Relaxed structures: Pm-3m PrCd(110) on Pm-3m SrTiO3(110)

1 cell of PrCd(110) on 1 of SrTiO3(110), with [001] along [001]; the film is strained by +1.4% and +1.4% in the plane and −1.3% along its normal. The learned potential PET-MAD placed the film on the substrate, for up to three pairs of terminations. DFT then relaxed up to 6 Å on each side of the interface, with the rest of the substrate held and the rest of the film rigid, and the same atoms of each slab alone.

The interface (5 Cd, 21 O, 5 Pr, 7 Sr and 7 Ti atoms), relaxed in r2SCAN+rVV10:
45
Lattice="3.902 0 0 0 5.5182 0 0 0 44.8" pbc="T T F"
O 1.954 4.438 6.644
O 0.002 2.602 7.55
Sr 0.001 0.075 7.727
Ti 1.952 3.034 7.673
O 1.952 1.203 8.963
O 1.95 3.964 9.223
Ti 1.953 0.065 10.45
Sr 0.001 2.793 10.497
O 0 5.502 10.458
O 1.951 1.38 11.843
O 1.951 4.139 11.843
Sr 0 0 13.223
O 0 2.759 13.223
Ti 1.951 2.759 13.223
O 1.951 1.38 14.602
O 1.951 4.139 14.602
O 0 0 15.982
Ti 1.951 0 15.982
Sr 0 2.759 15.982
O 1.951 1.38 17.361
O 1.951 4.139 17.361
Sr 0 0 18.741
O 0 2.759 18.741
Ti 1.951 2.759 18.741
O 1.951 4.171 20.139
O 1.952 1.432 20.225
Sr 0.001 2.764 21.419
Ti 1.952 5.514 21.487
O 0.001 0 21.572
O 1.952 4.008 22.882
O 1.952 1.21 23.114
Ti 1.952 2.758 24.232
Sr 0.001 5.499 24.168
O 0.001 2.651 24.446
O 1.953 3.985 25.731
Pr 0.002 3.196 26.924
Cd 1.954 0.531 27.302
Cd 1.954 3.423 29.77
Pr 0.003 0.614 29.903
Cd 1.955 0.536 32.586
Pr 0.004 3.295 32.586
Pr 0 0.533 35.262
Cd 1.959 3.298 35.486
Cd 1.958 0.535 37.934
Pr 0.003 3.291 38.127

The strained slab of Pm-3m PrCd(110) alone (5 Cd and 5 Pr atoms), relaxed in r2SCAN+rVV10:
10
Lattice="3.902 0 0 0 5.5182 0 0 0 25.6" pbc="T T F"
Cd 1.962 0.348 7.437
Pr 0.011 3.107 7.51
Pr 0.011 0.348 10.073
Cd 1.962 3.107 10.105
Cd 1.962 0.348 12.798
Pr 0.011 3.107 12.798
Pr 0.007 0.345 15.474
Cd 1.967 3.11 15.698
Cd 1.966 0.348 18.146
Pr 0.011 3.103 18.34
